Relaxed structures from a DFT study of an N vacancy near the interface of Al2O3 on GaN(0001)

They can include metastable forms and reference structures, such as a clean host or a free molecule. Learned potentials proposed many of the starting structures, and made any amorphous part.

A reaction's end (Al52Ga75H5N74O79, charge +2), relaxed in HSE06:
285
Lattice="11.4785 0 0 -0.4415 11.47 0 -0.3313 -0.3754 23.6772" pbc="T T T"
N 7.858 5.498 0.047
N 8.738 2.458 0.122
N 2.524 4.005 0.067
N 10.952 4.784 0.142
N 0.795 10.086 0.05
N 6.537 0.171 0.24
N 0.334 1.687 0.2
N 4.747 6.268 0.182
N 6.96 8.557 0.159
N 3.9 9.36 0.195
N 1.681 7.061 0.267
N 10.043 7.833 0.301
N 9.157 10.894 0.289
Ga 5.158 1.483 0.67
Ga 2.157 2.196 0.694
Ga 7.351 3.739 0.676
Ga 4.309 4.465 0.743
Ga 2.545 10.628 0.745
Ga 10.472 3.004 0.776
Ga 1.228 5.239 0.802
Ga 9.571 6.004 0.805
Ga 6.556 6.753 0.774
Ga 3.478 7.572 0.826
Ga 0.34 8.355 0.839
Ga 5.665 9.828 0.828
Ga 10.966 11.338 0.803
Ga 8.297 0.73 0.854
Ga 8.682 9.089 0.884
N 5.184 1.439 2.667
N 2.111 2.198 2.672
N 10.498 2.966 2.729
N 7.394 3.726 2.681
N 4.306 4.485 2.713
N 6.53 6.785 2.738
N 2.541 10.62 2.714
N 10.952 11.372 2.748
N 8.286 0.688 2.784
N 1.227 5.258 2.753
N 9.607 6.012 2.759
N 3.435 7.559 2.77
N 0.351 8.326 2.782
N 8.719 9.09 2.812
N 5.647 9.852 2.768
Ga 3.432 0.935 3.335
Ga 5.639 3.21 3.327
Ga 2.552 3.967 3.348
Ga 4.766 6.265 3.347
Ga 6.506 0.182 3.364
Ga 0.353 1.695 3.354
Ga 8.722 2.48 3.369
Ga 10.934 4.743 3.373
Ga 7.836 5.493 3.358
Ga 1.671 7.039 3.387
Ga 10.049 7.799 3.38
Ga 6.954 8.565 3.403
Ga 3.871 9.358 3.364
Ga 0.795 10.113 3.392
Ga 9.176 10.881 3.395
N 6.516 0.173 5.322
N 3.424 0.928 5.304
N 0.346 1.685 5.321
N 8.734 2.46 5.333
N 5.641 3.215 5.297
N 2.544 3.968 5.319
N 10.932 4.736 5.338
N 7.844 5.506 5.32
N 4.764 6.277 5.314
N 10.051 7.797 5.342
N 3.87 9.352 5.327
N 0.784 10.102 5.346
N 1.662 7.032 5.364
N 6.963 8.579 5.355
N 9.181 10.871 5.352
Ga 5.187 1.438 5.941
Ga 7.402 3.726 5.949
Ga 4.318 4.486 5.917
Ga 1.215 5.224 5.933
Ga 6.533 6.787 5.948
Ga 3.453 7.562 5.907
Ga 0.325 8.325 5.939
Ga 11.384 -0.09 5.979
Ga 8.284 0.672 5.959
Ga 2.103 2.186 5.966
Ga 10.501 2.948 5.968
Ga 9.603 6.011 5.955
Ga 8.738 9.085 5.969
Ga 5.639 9.866 5.956
Ga 2.547 10.624 5.958
N -0.077 -0.113 7.943
N 8.29 0.653 7.922
N 5.175 1.438 7.896
N 2.094 2.19 7.94
N 10.514 2.937 7.939
N 7.408 3.727 7.91
N 4.312 4.502 7.873
N 1.204 5.228 7.948
N 9.601 6.004 7.918
N 6.537 6.805 7.907
N 3.436 7.564 7.902
N 0.333 8.305 7.94
N 8.763 9.075 7.933
N 5.633 9.871 7.917
N 2.536 10.617 7.917
Ga 1.671 7.025 8.295
Ga 8.733 2.436 8.534
Ga 5.631 3.216 8.501
Ga 2.577 3.964 8.528
Ga 4.775 6.279 8.48
Ga 6.976 8.608 8.522
Ga 3.868 9.365 8.524
Ga 6.51 0.196 8.56
Ga 3.427 0.922 8.567
Ga 0.341 1.653 8.612
Ga 10.883 4.725 8.57
Ga 7.834 5.512 8.554
Ga 10.042 7.765 8.57
Ga 0.797 10.088 8.583
Ga 9.192 10.866 8.573
N 5.614 3.242 10.437
N 4.768 6.314 10.417
N 6.48 0.254 10.521
N 3.393 0.916 10.53
N 8.741 2.444 10.475
N 2.582 4.016 10.495
N 7.806 5.52 10.53
N 10.106 7.718 10.549
N 7.001 8.66 10.466
N 3.852 9.372 10.473
N 9.225 10.864 10.526
N 0.338 1.597 10.61
N 10.87 4.73 10.552
N 0.825 9.957 10.558
Ga 7.384 3.696 11.044
Ga 1.193 5.237 11
Ga 0.452 8.112 11.04
Ga 10.474 2.894 11.144
Ga 4.373 4.543 11.078
Ga 6.532 6.866 11.089
Ga 3.616 7.629 11.129
Ga 8.799 9.097 11.103
Ga 5.655 9.936 11.092
Ga 8.288 0.664 11.178
Ga 5.125 1.518 11.185
Ga 2.104 2.205 11.154
Ga 2.539 10.61 11.205
Ga 9.526 5.993 11.282
Ga -0.509 11.223 11.297
H 8.341 0.606 12.718
O 1.104 4.959 12.829
O 7.303 3.327 12.86
O 4.814 4.785 12.906
O 6.581 7.401 12.852
O 3.865 7.512 12.921
O 9.088 8.957 12.939
O 5.279 10.019 12.889
O 4.691 1.976 12.968
O 1.844 2.376 12.985
O 10.401 2.967 13.081
O 9.084 6.163 13.145
O -0.27 10.674 13.109
O 2.514 10.75 13.085
O 0.575 7.775 13.162
H 1.148 8.458 13.563
Al 8.14 7.671 13.697
Al 5.616 3.306 13.758
Al 0.547 3.468 13.765
Al 5.306 8.433 13.85
Al 8.715 2.911 13.895
Al 4.111 6.057 13.928
Al 0.943 6.21 14.027
Al 4.105 10.934 13.997
Al 10.412 9.335 14.187
Al 1.116 11.115 14.324
Al 2.958 2.339 14.403
O 8.656 1.352 14.771
O 2.527 6.111 14.78
O -0.253 5.205 14.87
Al 9.38 5.758 14.939
O 6.967 8.661 14.859
O 5.555 0.509 15.012
O 4.157 3.583 14.989
O 4.264 9.455 15.006
O 3.108 0.665 15.134
O 5.107 6.896 15.071
O 9.653 7.694 15.093
O 0.436 0.732 15.235
O 6.678 2.999 15.22
O 8.959 4.06 15.153
O 0.664 9.52 15.172
O 1.448 3.062 15.278
O 9.383 10.337 15.28
Al 10.151 0.586 15.422
Al 7.033 1.204 15.614
O 7.553 5.997 15.651
Al 7.912 9.684 15.981
Al 6.509 7.352 16.15
Al 7.461 4.264 16.274
Al 4.532 0.856 16.521
Al 2.51 6.519 16.507
Al 0.697 2.046 16.644
O 7.223 11.13 16.591
Al 4.336 3.95 16.728
Al -0.099 5.182 16.68
O 0.777 6.706 16.729
Al 4.103 9.201 16.702
O 10.362 1.629 16.805
O 2.654 8.233 16.811
O 9.764 5.87 16.927
Al 0.945 8.906 16.857
Al 9.578 7.64 17.058
O 7.942 8.303 17.089
O 6.158 1.489 17.221
O 3.804 2.357 17.276
O 5.916 4.542 17.352
O 3.207 5.201 17.418
O 5.341 8.074 17.371
O 10.724 8.928 17.425
O 0.216 3.68 17.489
O 4.011 10.788 17.489
O 8.517 3.874 17.751
Al 9.503 2.483 18.045
Al 7.12 0.398 18.11
O 1.534 1.409 18.125
O 1.518 9.802 18.427
Al 9.055 5.386 18.711
O 8.502 1.193 18.752
Al 3.299 2.316 18.98
O 9.667 7.21 18.984
Al 5.071 7.694 19.09
Al 10.296 9.37 19.109
Al 1.557 -0.041 19.169
Al 5.885 4.648 19.194
O 5.917 10.816 19.286
O -0.62 11.072 19.285
Al 0.333 3.509 19.369
O 2.162 3.678 19.406
O 10.718 4.99 19.396
Al 2.928 5.331 19.395
O 4.643 6.023 19.406
O 1.647 6.649 19.407
O 3.737 8.828 19.421
O 8.699 10.146 19.377
Al 4.106 10.66 19.4
O 10.563 2.253 19.459
O 3.392 0.591 19.6
Al 1.928 8.454 19.646
Al 9.88 0.542 19.693
O 4.815 3.274 19.661
O 7.528 5.207 19.707
Al -0.225 6.683 19.83
Al 7.13 9.705 19.887
O 6.497 8.121 19.951
O 0.089 8.506 20.073
O 1.585 -0.304 21.123
O 6.737 2.102 21.345
O 0.524 3.653 21.302
O 3.039 5.165 21.308
O 3.969 10.617 21.337
O 9.337 0.653 21.417
O 3.407 2.284 21.546
O 5.797 4.779 21.535
O 2.027 8.633 21.466
Al 5.241 2.945 21.556
O 8.961 3.866 21.589
O 10.757 6.315 21.554
Al 3.154 0.454 21.681
Al 7.595 5.135 21.659
O 8.013 6.925 21.733
O 4.826 7.646 21.743
O 7.256 9.766 21.652
Al 2.233 3.651 21.84
O 10.036 9.27 21.759
Al 0.476 9.591 21.781
Al 8.343 2.146 21.917
Al 10.601 4.52 21.944
Al 6.63 8.079 21.899
Al 4.477 5.902 22
Al 3.65 8.997 22.016
Al 8.777 10.491 22.147
Al 9.618 7.533 22.154
H 6.245 -0.238 22.899
H -0.026 1.291 22.859
H 1.352 6.714 22.926
N 3.088 0.511 23.654
N 5.259 2.864 23.655
